Relaxed structures: amorphous Si57La38Al5 oxide

A learned potential made each cell by melting and quenching, and DFT then relaxed it at 0 K.

A cell of the glass, with its volume free (Al2La14O66Si21), relaxed in r2SCAN+rVV10:
103
Lattice="11.3059 0 0 0 11.3059 0 0 0 11.3059" pbc="T T T"
O 9.905 7.322 0.154
O 6.938 10.944 0.242
O 8.171 3.584 0.369
Si 4.198 3.197 0.456
O 3.783 4.747 0.452
Si 7.749 9.567 0.505
Si 1.847 1.321 0.645
O 1.21 7 0.648
O 6.956 8.226 0.738
O 9.789 1.674 0.815
O 3.959 8.002 0.999
O 2.607 11.278 1.035
La 1.468 4.618 1.095
La 4.99 0.318 1.25
Si 11.085 7.216 1.329
Si 8.744 2.766 1.609
O 6.292 5.549 1.604
O 1.101 2.129 1.82
O 8.783 9.913 1.765
O 4.213 2.641 2.022
O 10.803 5.826 2.103
O 7.601 1.819 2.263
O 10.979 8.457 2.385
Si 4.338 8.447 2.46
O 5.27 9.766 2.585
O 9.552 3.531 2.768
Si 9.684 9.262 2.943
Si 5.774 5.794 3.068
O 5.238 7.358 3.296
O 2.962 8.806 3.271
La 10.932 1.808 3.65
Al 3.721 3.407 3.574
O 2.02 4.093 3.633
O 4.641 4.851 3.674
O 8.779 8.223 3.789
O 10.207 10.515 3.902
Al 7.456 1.778 4.016
O 6.151 0.53 4.119
La 9.699 5.819 4.146
O 7.035 5.701 4.187
La 6.696 9.177 4.398
O 1.348 10.497 4.525
Si 2.737 9.7 4.586
O 3.867 2.046 4.656
O 6.612 3.107 4.72
O 8.958 1.626 4.864
O 3.958 10.73 4.856
Si 4.804 0.815 5.009
Si 1.214 4.546 5.024
O 11.132 3.651 5.088
O 0.656 6.069 5.125
Si 11.174 10.452 5.275
Si 6.745 4.557 5.359
O 2.749 8.717 5.88
O 11.212 0.52 6.139
O 8.256 4.575 6.138
O 5.488 8.202 6.119
O 10.879 9.136 6.084
O 2.205 4.12 6.23
O 5.656 4.877 6.445
O 9.27 6.951 6.375
O 7.41 10.341 6.401
O 5.329 0.862 6.567
Si 4.059 8.305 6.828
La 9.751 2.52 7.045
Si 6.706 0.23 7.216
Si 8.827 5.68 7.267
La 0.627 7.608 7.271
O 3.375 6.927 7.392
O 7.607 1.472 7.66
Si 2.04 3.549 7.759
O 0.702 2.659 7.916
O 4.12 9.567 7.89
O 10.056 4.886 7.954
La 7.966 8.537 8.017
O 3.243 2.517 8.099
La 5.541 3.377 8.087
La 1.652 0.396 8.157
O 7.847 6.268 8.427
O 1.403 9.602 8.527
O 2.095 4.973 8.634
O 6.268 10.931 8.693
Si 3.354 6.037 8.787
O 10.197 7.984 8.94
O 7.623 3.649 9.119
O 4.729 5.277 9.097
Si 5.131 9.804 9.171
O 5.983 8.443 9.33
O 9.858 1.753 9.483
O 3.099 7.134 9.912
La 7.613 1.599 10.219
La 9.132 5.017 10.203
Si 10.125 8.627 10.423
O 8.676 9.43 10.399
O 4.273 10.412 10.374
O 0.749 1.072 10.72
Si 10.74 2.078 10.795
O 11.118 3.657 10.933
La 2.215 9.051 10.924
O 5.391 2.46 10.952
O 11.279 9.492 11.035
La 5.431 6.657 11.062
O 2.803 2.449 11.219

A cell of the glass, with its volume free (Al2La14O66Si21), relaxed in r2SCAN+rVV10:
103
Lattice="11.3144 0 0 0 11.3144 0 0 0 11.3144" pbc="T T T"
Si 11.159 1.745 0.243
O 11.006 6.137 0.239
O 10.716 3.275 0.338
O 9.821 0.702 0.41
O 5.052 7.249 0.458
Si 9.709 7.1 0.557
O 9.926 8.707 0.609
Si 8.207 1.054 0.705
Al 0.464 4.596 0.695
O 3.325 9.22 0.839
O 3.068 1.745 1.006
O 8.169 2.53 1.254
Si 5.422 4.013 1.419
Si 3.953 7.859 1.48
O 7.547 11.197 1.591
O 0.553 1.337 1.695
O 6.777 4.924 1.71
O 2.644 6.849 1.736
La 6.857 7.441 1.883
O 4.026 4.561 2.009
Si 2.13 1.387 2.247
O 1.303 4.633 2.241
O 9.332 6.807 2.161
La 11.194 10.042 2.17
O 5.833 2.723 2.3
Si 2.716 5.384 2.422
Al 7.693 3.555 2.606
O 4.745 8.007 2.887
O 2.14 11.16 2.922
O 9.36 4.242 2.96
Si 7.701 10.8 3.164
Si 9.535 5.793 3.432
O 7.071 9.348 3.384
O 2.341 2.356 3.546
O 9.296 10.925 3.471
O 6.922 0.71 4.025
O 2.987 5.604 4.031
O 10.99 5.996 4.059
La 4.672 2.284 4.222
O 0.006 9.101 4.163
O 7.119 3.674 4.318
O 8.137 6.183 4.254
Si 2.556 10.81 4.526
La 0.222 3.617 4.618
O 5.657 5.773 4.682
O 2.808 9.226 4.692
O 4.029 0.159 4.799
Si 7.137 5.125 5.021
La 1.368 7.397 5.02
Si 4.135 5.676 5.218
La 5.259 9.046 5.304
O 1.368 0.072 5.485
La 10.076 10.365 5.637
Si 7.223 0.667 5.661
O 8.673 1.373 5.91
O 9.824 4.443 5.872
O 4.017 4.231 6.026
O 7.355 10.434 5.99
O 3.733 6.947 6.077
O 1.478 4.705 6.228
O 5.991 1.644 6.25
O 11.057 2.136 6.532
O 7.438 5.057 6.617
O 9.822 8.322 6.715
Si 2.714 4.225 7.134
O 6.204 7.898 7.051
Si 9.606 1.828 7.202
Si 8.943 4.569 7.167
O 0.955 7.337 7.3
O 4.123 9.558 7.638
La 1.312 0.778 7.713
Si 11.104 8.358 7.71
O 2.539 2.764 7.793
O 0.316 9.892 7.769
Si 5.705 1.67 7.894
O 8.809 3.07 7.91
O 9.913 0.558 8.126
O 6.913 0.624 8.226
O 4.312 0.832 8.292
O 3.04 5.223 8.379
O 9.278 5.504 8.43
La 8.015 7.59 8.359
La 4.477 7.197 8.472
O 5.658 3.042 8.657
Si 4.266 10.581 8.834
O 6.361 6.134 9.208
O 10.585 7.988 9.206
La 0.975 6.165 9.389
O 8.111 9.823 9.481
Si 7.057 11.013 9.551
O 5.574 10.364 9.8
O 2.956 10.576 9.813
La 10.392 10.292 9.943
La 7.321 4.443 10.047
O 2.448 7.961 9.959
O 0.609 1.285 10.22
La 3.326 2.885 10.246
O 7.463 0.886 10.599
O 1.743 4.458 10.816
Si 2.404 9.35 10.81
O 8.368 6.691 11.072
O 5.273 3.804 11.161
O 0.961 9.839 11.309

A cell of the glass, with its volume free (Al2La14O66Si21), relaxed in r2SCAN+rVV10:
103
Lattice="11.4055 0 0 0 11.4055 0 0 0 11.4055" pbc="T T T"
O 0.887 2.291 0.158
La 8.627 6.008 0.458
O 2.96 0.719 0.82
O 8.87 8.206 0.771
Al 7.803 9.592 0.765
La 4.011 10.148 0.934
La 11.192 9.021 1.068
O 8.685 11.08 1.087
O 0.337 11.4 1.13
Si 1.485 1.179 1.154
La 7.297 1.523 1.35
O 9.803 2.288 1.689
O 6.33 9.224 1.704
O 4.392 7.383 1.846
O 7.971 4.12 1.921
La 5.253 4.79 1.95
O 10.429 4.949 2.102
O 0.503 6.996 2.065
O 5.28 0.36 2.383
Si 9.442 3.668 2.416
O 6.845 6.677 2.413
O 2.161 9.388 2.387
Si 5.779 7.938 2.514
O 1.349 1.841 2.659
O 2.804 4.208 2.73
O 5.723 2.778 2.829
La 10.403 0.421 3.135
Si 11.005 6.135 3.109
O 10.053 9.485 3.134
La 2.601 6.69 3.366
Si 5.001 1.478 3.508
Si 2.303 2.88 3.504
O 8.11 1.095 3.553
O 9.64 6.926 3.601
O 9.613 3.64 4.032
Si 2.182 9.884 3.957
O 3.557 1.986 4.062
O 5.548 8.245 4.099
O 5.007 5.514 4.313
Si 9.727 8.457 4.338
O 0.505 5.893 4.399
O 3.581 10.618 4.363
O 0.898 10.73 4.425
O 1.331 3.187 4.774
La 7.252 6.603 4.769
O 2.334 8.483 4.87
O 5.842 1.207 4.975
Si 7.504 1.236 5.005
O 8.272 8.536 5.018
O 10.732 1.263 5.286
O 10.885 8.512 5.457
Si 9.299 3.571 5.595
Si 0.358 2.398 5.777
O 8.011 2.608 5.757
Si 4.374 5.436 5.813
O 2.862 5.945 5.775
O 8.012 0.032 5.96
La 4.459 9.394 5.969
O 8.734 5.025 6.135
O 10.697 3.467 6.429
O 4.739 4.09 6.572
O 5.207 6.751 6.621
La 11.357 10.625 6.643
La 1.013 7.132 6.651
O 1.37 1.603 6.789
La 4.721 1.998 7.389
O 2.485 9.105 7.548
Si 7.997 0.117 7.595
Si 8.647 5.25 7.774
O 4.05 11.118 7.761
O 7.361 6.218 7.877
O 7.076 1.404 8.031
O 7.058 10.244 7.972
Si 5.836 6.68 8.141
O 11.031 8.79 8.05
O 9.49 0.101 8.168
O 9.987 6.035 8.202
Si 1.52 1.557 8.428
O 8.431 3.906 8.561
Si 2.909 10.278 8.627
O 1.562 11.332 8.677
O 2.854 2.374 8.836
O 5.931 8.154 8.78
O 1.074 5.851 8.899
O 4.947 5.714 9.05
O 0.246 2.252 9.071
Al 7.442 2.657 9.225
O 8.579 8.477 9.177
Si 7.122 9.207 9.209
O 5.774 3.229 9.417
Si 10.178 8.789 9.396
Si 11 6.004 9.513
O 3.296 9.867 10.123
Si 5.311 4.597 10.196
O 10.723 7.457 10.263
La 1.732 3.957 10.372
O 10.485 10.007 10.396
La 10.277 1.005 10.627
O 8.151 1.961 10.615
O 10.646 4.92 10.627
O 6.884 9.856 10.649
O 4.024 4.364 11.148
O 6.521 5.148 11.13

A cell of the glass, with its volume free (Al2La14O66Si21), relaxed in r2SCAN+rVV10:
103
Lattice="11.404 0 0 0 11.404 0 0 0 11.404" pbc="T T T"
O 5.157 1.106 0.044
O 6.326 3.612 0.11
La 0.824 6.639 0.146
O 2.109 1.886 0.178
La 10.051 9.864 0.243
La 8.456 6.139 0.389
O 10.092 7.653 0.456
O 10.073 0.968 0.612
La 5.416 8.768 0.6
O 2.862 7.824 0.738
O 4.909 6.241 0.792
O 3.326 10.328 0.881
O 0.021 3.399 1.266
O 2.363 5.117 1.301
Si 2.384 9.165 1.453
O 0.778 9.456 1.467
Si 5.392 0.726 1.605
Si 6.019 3.524 1.691
Si 3.848 5.53 1.777
O 7.384 7.727 1.83
O 6.288 10.833 1.901
O 4.468 3.956 1.978
O 9.535 5.099 2.028
Si 10.362 1.1 2.186
O 6.298 1.985 2.226
La 2.16 2.807 2.18
O 4.037 0.755 2.528
Si 10.42 3.869 2.45
O 6.937 4.503 2.562
O 0.507 1.033 2.718
O 9.629 2.429 2.839
O 9.734 11.09 2.809
O 2.612 8.936 3.101
O 5.316 8.377 3.202
O 3.726 6.127 3.326
Si 6.813 7.761 3.307
O 0.056 4.253 3.67
La 0.781 10.403 3.705
La 7.634 0.061 3.796
Al 3.775 7.834 3.801
Si 3.995 0.955 4.183
O 3.746 2.54 4.243
Si 6.997 4.802 4.178
O 6.839 6.419 4.206
O 7.699 8.809 4.271
O 8.483 4.358 4.65
O 2.67 0.174 4.762
O 5.435 0.518 4.841
O 5.905 4.064 5.093
Si 0.331 4.142 5.283
O 8.206 1.733 5.392
O 1.536 3.069 5.44
La 3.587 4.449 5.482
O 3.58 7.933 5.525
Si 8.846 3.199 5.724
O 11.042 10.767 5.735
O 10.447 3.31 5.906
O 0.915 5.518 5.883
Si 7.671 8.484 5.895
O 6.131 8.237 6.235
O 8.472 7.176 6.441
O 8.558 9.83 6.362
La 1.452 1.086 6.655
Si 4.579 8.328 6.75
La 6.064 1.828 6.792
Si 10.16 9.954 6.799
O 10.663 8.368 6.937
O 3.835 2.39 7.021
O 8.051 3.586 7.095
O 4.492 9.873 7.263
Si 9.57 7.335 7.631
La 1.61 6.908 7.781
O 3.004 4.631 7.85
O 4.093 7.335 7.916
O 10.4 6.006 8.03
O 1.729 10.623 8.116
O 5.994 4.848 8.211
O 10.44 10.572 8.276
Si 3.218 3.113 8.375
Si 7.333 4.057 8.485
O 6.788 9.589 8.483
Si 5.313 10.3 8.627
O 5.311 0.513 8.652
O 1.931 2.172 8.727
O 10.56 3.336 8.676
O 8.834 7.973 8.919
Si 0.494 10.144 9.049
O 6.967 2.585 9.116
Si 10.078 4.769 9.124
O 8.428 4.899 9.347
O 0.489 8.593 9.483
Si 7.474 8.616 9.605
O 4.226 3.09 9.66
La 4.5 5.855 9.723
O 2.149 6.216 9.75
O 4.616 9.757 9.968
O 6.52 7.414 10.15
La 3.01 0.233 10.34
Al 5.711 2.401 10.34
O 0.487 11.131 10.344
La 0.057 2.286 10.584
O 10.627 5.151 10.575
O 7.843 9.504 10.89

A cell of the glass, with its volume free (Al2La14O66Si21), relaxed in r2SCAN+rVV10:
103
Lattice="11.3454 0 0 0 11.3454 0 0 0 11.3454" pbc="T T T"
Al 3.627 0.819 0.257
La 7.061 11.307 0.28
O 9.931 6.27 0.619
O 7.614 8.873 0.79
O 8.935 3.904 1.14
Si 10.392 0.85 1.246
O 8.845 1.365 1.329
O 2.789 4.602 1.269
O 2.597 9.017 1.252
O 0.25 4.298 1.466
O 4.79 0.422 1.568
O 2.509 1.753 1.585
O 6.586 2.532 1.586
Si 10.045 5.015 1.569
O 10.09 10.61 1.624
Si 8.131 2.737 1.955
O 5.156 5.589 2.111
O 1.339 6.578 2.246
Si 1.566 4.986 2.268
La 4.461 3.157 2.436
O 11.202 8.532 2.445
Si 7.367 8.824 2.37
O 11.307 1.413 2.484
O 6.672 10.307 2.648
Si 1.596 1.186 2.827
Si 2.646 9.567 2.795
O 1.8 10.918 2.829
Si 5.222 10.986 2.902
Si 10.196 9.68 2.965
O 6.505 7.666 3.063
O 9.99 5.252 3.158
O 8.793 8.839 3.184
O 4.186 9.806 3.256
Si 0.781 7.577 3.39
O 8.457 2.748 3.521
Si 5.664 6.265 3.503
O 1.732 4.541 3.787
O 2.073 8.481 3.839
O 5.4 0.761 4.056
O 1.806 1.942 4.184
O 6.845 5.424 4.263
O 10.715 10.327 4.33
La 10.87 3.053 4.418
O 4.478 6.662 4.536
O 4.738 3.615 4.58
O 0.018 7.135 4.725
La 8.902 6.433 4.754
La 6.964 3.217 5.335
O 8.472 10.532 5.508
Si 5.141 0.312 5.631
O 10.161 1.261 5.615
O 3.547 0.091 5.696
Si 9.995 11.024 5.694
O 9.158 4.255 5.829
La 3.065 4.621 5.792
O 5.763 10.171 5.865
La 4.592 8.039 6.482
O 5.75 1.445 6.554
O 0.663 3.3 6.564
O 7.314 8.173 6.733
Al 7.341 9.964 6.655
O 2.363 9.357 6.856
O 9.518 6.782 7.012
La 0.288 8.083 6.955
O 10.647 10.278 7.012
Si 2.686 10.923 6.951
O 1.464 0.64 7.07
O 4.957 5.886 7.268
Si 1.562 2.271 7.437
O 3.085 2.819 7.469
O 1.78 6.121 7.454
O 6.553 3.805 7.723
La 9.881 3.79 7.91
Si 8.253 7.393 7.859
O 7.416 10.974 8.036
Si 6.033 5.244 8.307
O 3.579 11.121 8.335
O 9.404 1.531 8.412
O 7.397 6.142 8.462
O 5.16 8.952 8.571
La 5.103 2.174 8.805
O 0.894 2.149 8.915
Si 8.235 0.588 9.01
Si 1.175 5.986 8.993
O 8.791 8.354 8.994
La 11.238 0.056 9.221
O 0.177 4.704 9.237
O 0.299 7.343 9.183
Si 4.261 9.988 9.368
O 7.13 1.467 9.839
O 5.343 5.007 9.767
O 2.337 5.679 10.11
O 3.129 9.006 10.115
O 8.98 10.995 10.168
O 4.884 11.034 10.474
O 3.778 2.337 10.742
O 0.506 9.499 10.776
La 1.502 3.25 10.867
La 9.866 8.248 10.946
O 2.261 11.246 11.066
Si 2.042 9.658 11.173
O 11.117 1.317 11.258
La 4.159 6.204 11.283

A cell of the glass, with its volume free (Al2La14O66Si21), relaxed in r2SCAN+rVV10:
103
Lattice="11.2769 0 0 0 11.2769 0 0 0 11.2769" pbc="T T T"
O 7.29 8.119 0.026
La 7.436 1.259 0.105
Si 4.271 10.648 0.217
Si 10.201 10.463 0.269
O 11.118 0.466 0.732
O 8.672 10.649 0.706
O 9.376 2.662 0.85
La 5.294 6.72 0.804
O 5.465 0.274 0.86
Si 10.865 2.084 0.886
O 3.159 2.543 1.06
O 1.057 6.714 1.109
O 10.77 9.289 1.228
O 3.192 10.499 1.4
O 9.358 5.659 1.628
O 3.77 5.19 1.693
La 8.734 8.218 1.868
Si 3.736 3.62 2.113
O 0.427 2.493 2.192
O 6.784 6.804 2.538
La 1.203 10.004 2.602
O 7.396 1.239 2.791
O 5.101 3.075 2.801
La 4.583 0.665 2.974
Si 9.605 5.294 3.157
La 1.888 6.211 3.198
O 2.527 3.607 3.33
O 7.496 9.785 3.253
Si 1.497 2.323 3.41
O 2.243 0.908 3.523
O 2.764 8.543 3.494
Si 8.071 0.01 3.569
O 0.098 7.856 3.626
O 11.157 4.964 3.654
O 9.726 11.207 3.704
O 9.026 3.883 3.821
O 4.69 7.051 3.938
O 9.15 6.644 4.001
Si 6.317 6.666 4.086
O 5.034 9.801 4.321
Si 4.072 8.511 4.39
La 6.819 3.057 4.591
Al 10.584 3.627 4.704
O 0.58 2.441 4.772
O 6.55 5.283 4.832
Si 10.323 7.555 4.811
O 0.595 10.313 4.89
Al 6.728 9.644 5.042
O 7.558 0.042 5.141
O 6.869 7.842 5.063
Si 10.276 10.455 5.092
O 5.059 1.435 5.171
O 9.547 8.986 5.171
O 2.217 6.064 5.694
O 3.735 8.367 6.009
O 10.746 6.791 6.12
O 10.321 4.046 6.345
O 10.129 0.037 6.449
La 1.304 0.503 6.587
Si 3.212 6.928 6.582
Si 4.807 1.771 6.723
O 4.962 3.412 6.722
O 8.128 2.736 6.831
O 6.562 9.625 6.833
O 4.543 6.069 6.957
O 3.397 1.221 7.301
Si 9.098 3.849 7.449
La 7.148 7.152 7.407
La 0.586 5.487 7.573
La 8.068 0.18 7.664
O 5.864 1.019 7.69
Si 4.493 4.608 7.736
O 8.632 5.3 8.006
O 2.42 7.292 7.973
O 2.138 9.907 8.088
La 4.653 10.232 8.099
O 0.009 8.229 8.296
O 3.076 4.264 8.398
O 0.778 1.635 8.503
O 8.662 8.477 8.603
O 10.162 3.477 8.718
O 5.779 4.891 8.707
Si 1.575 8.538 8.67
O 5.795 8.12 9.063
Si 10.759 2.068 9.341
Si 10.052 8.533 9.351
O 9.497 1.113 9.547
O 6.777 10.505 9.737
O 7.664 3.231 9.877
O 0.487 5.622 9.942
La 2.935 2.307 10.016
Si 6.261 4.024 10.025
O 10.413 9.984 10
O 3.738 0.031 10.116
O 1.61 8.142 10.26
Si 6.426 9.018 10.278
O 5.127 2.964 10.394
O 10.253 7.453 10.613
O 0.242 2.642 10.745
La 9.231 4.819 10.713
Si 0.616 6.943 10.884
O 6.659 5.192 11.106
O 4.962 9.168 11.172
